Relaxed surfaces of TaNaS2Zr2C2 (R-3m)

Miller indices refer to the conventional cell with roughly a = 3.3 Å, c = 37.1 Å. A slab's termination, or an adsorbate's site, needn't be the most stable one. Unless it was free, the lattice is the bulk crystal's, which may come from another functional.

A (0001) slab (4 C, 2 Na, 4 S, 2 Ta and 4 Zr atoms), relaxed in r2SCAN:
16
Lattice="3.4065 0 0 0 5.9003 0 0 0 27.1805" pbc="T T F"
Na 0 5.888 7.778
S 1.703 1.016 9.44
S 0 3.896 9.44
Zr 0 1.974 11.126
Zr 1.703 4.907 11.109
C 1.703 2.948 12.358
C 0 5.9 12.352
Ta 1.703 0.983 13.59
Ta 0 3.934 13.59
C 0 1.968 14.828
C 1.703 4.919 14.823
Zr 1.703 2.96 16.072
Zr 0 5.893 16.054
S 1.703 0.951 17.741
S 0 3.971 17.741
Na 0 1.979 19.403

A (0001) slab (2 C, 1 Na, 2 S, 1 Ta and 2 Zr atoms), relaxed in r2SCAN with the first 3 atoms held:
8
Lattice="3.4065 0 0 -1.7033 2.9502 0 0 0 25.2419" pbc="T T F"
Zr 0 1.967 11.133
C 0 0 12.354
Ta 1.703 0.983 13.59
Na 0 0 7.568
S 1.703 0.983 9.422
C 0 1.967 14.828
Zr 0 0 16.149
S 1.703 0.983 17.738

A (01-18) slab (10 C, 5 Na, 10 S, 5 Ta and 10 Zr atoms), relaxed in r2SCAN with the first 8 atoms held:
40
Lattice="3.4065 0 0 0 14.5002 0 0 0 25.5502" pbc="T T F"
Zr 0 4.827 12.456
S 1.703 6.783 12.549
C 1.703 3.267 12.62
Ta 0 1.695 12.775
Na 0 8.945 12.775
C 1.703 0.124 12.931
S 1.703 11.107 13.001
Zr 0 13.064 13.094
S 1.703 9.756 7.005
Na 0 12.118 7.313
Zr 0 7.893 7.555
C 1.703 6.337 7.751
S 1.703 14.389 7.785
C 1.703 3.302 8.054
Ta 0 4.806 8.125
Zr 0 1.777 8.208
S 0 8.421 9.982
Na 1.703 10.588 9.993
Zr 1.703 6.431 10.08
C 0 4.85 10.204
C 0 1.694 10.446
Ta 1.703 3.284 10.383
S 0 12.705 10.415
Zr 1.703 0.131 10.604
Zr 1.703 3.259 14.946
C 0 1.697 15.105
S 0 5.186 15.135
Ta 1.703 0.107 15.167
C 0 13.041 15.347
Zr 1.703 11.459 15.47
Na 1.703 7.302 15.558
S 0 9.47 15.568
Zr 0 1.613 17.342
Ta 0 13.085 17.425
C 1.703 0.089 17.496
S 1.703 3.501 17.766
C 1.703 11.554 17.799
Zr 0 9.998 17.995
Na 0 5.773 18.237
S 1.703 8.135 18.545

A (0 1 -1 11) slab (20 C, 10 Na, 20 S, 10 Ta and 20 Zr atoms), relaxed in r2SCAN with the first 26 atoms held:
80
Lattice="6.8131 0 0 1.7033 16.2904 0 0 0 26.0293" pbc="T T F"
Zr 3.407 5.721 10.97
Zr 6.813 5.721 10.97
S 1.703 7.641 11.36
S 5.11 7.641 11.36
Na 3.407 9.743 11.912
Na 6.813 9.743 11.912
S 1.703 11.846 12.464
S 5.11 11.846 12.464
Zr 3.407 13.765 12.853
Zr 6.813 13.765 12.853
C 1.703 15.332 12.929
C 5.11 15.332 12.929
Ta 1.703 0.619 13.015
Ta 5.11 0.619 13.015
C 3.407 2.196 13.1
C 6.813 2.196 13.1
Zr 1.703 3.762 13.176
Zr 5.11 3.762 13.176
S 3.407 5.682 13.566
S 6.813 5.682 13.566
Na 1.703 7.784 14.118
Na 5.11 7.784 14.118
S 3.407 9.887 14.67
S 6.813 9.887 14.67
Zr 1.703 11.806 15.059
Zr 5.11 11.806 15.059
Na 6.813 14.058 7.387
S 1.731 15.941 7.846
S 5.082 15.941 7.847
Zr 1.703 1.429 8.518
Zr 5.11 1.419 8.518
C 3.408 2.959 8.574
C 6.812 2.959 8.577
S 3.407 9.498 8.622
S 6.813 9.508 8.585
C 3.406 6.022 8.713
C 6.813 6.019 8.717
Zr 1.703 7.578 8.831
Zr 5.11 7.576 8.831
Ta 1.703 4.425 8.855
Ta 5.11 4.422 8.851
Na 1.738 11.585 9.546
Na 5.074 11.585 9.546
S 3.406 13.812 10.18
S 6.813 13.783 10.15
Zr 1.711 15.696 10.615
Zr 5.102 15.696 10.615
C 1.703 0.984 10.716
C 5.11 0.982 10.713
Ta 3.407 2.565 10.883
Ta 6.812 2.565 10.882
C 1.703 4.13 10.926
C 5.11 4.132 10.922
C 3.406 13.395 15.107
C 6.813 13.398 15.103
Ta 1.704 14.962 15.147
Ta 5.109 14.963 15.146
C 1.703 0.255 15.317
C 5.11 0.253 15.313
Zr 3.414 1.832 15.414
Zr 6.806 1.831 15.415
S 5.11 3.716 15.849
S 1.703 3.745 15.879
Na 3.442 5.942 16.483
Na 6.778 5.942 16.483
Zr 6.813 9.95 17.198
Zr 3.407 9.951 17.198
Ta 3.407 13.106 17.178
Ta 6.813 13.103 17.175
C 1.703 11.508 17.313
C 5.11 11.506 17.316
S 1.704 8.019 17.445
S 5.11 8.03 17.408
C 1.704 14.568 17.453
C 5.109 14.568 17.455
Zr 3.407 16.108 17.511
Zr 6.813 16.098 17.512
S 3.434 1.587 18.182
S 6.786 1.586 18.183
Na 1.703 3.469 18.642
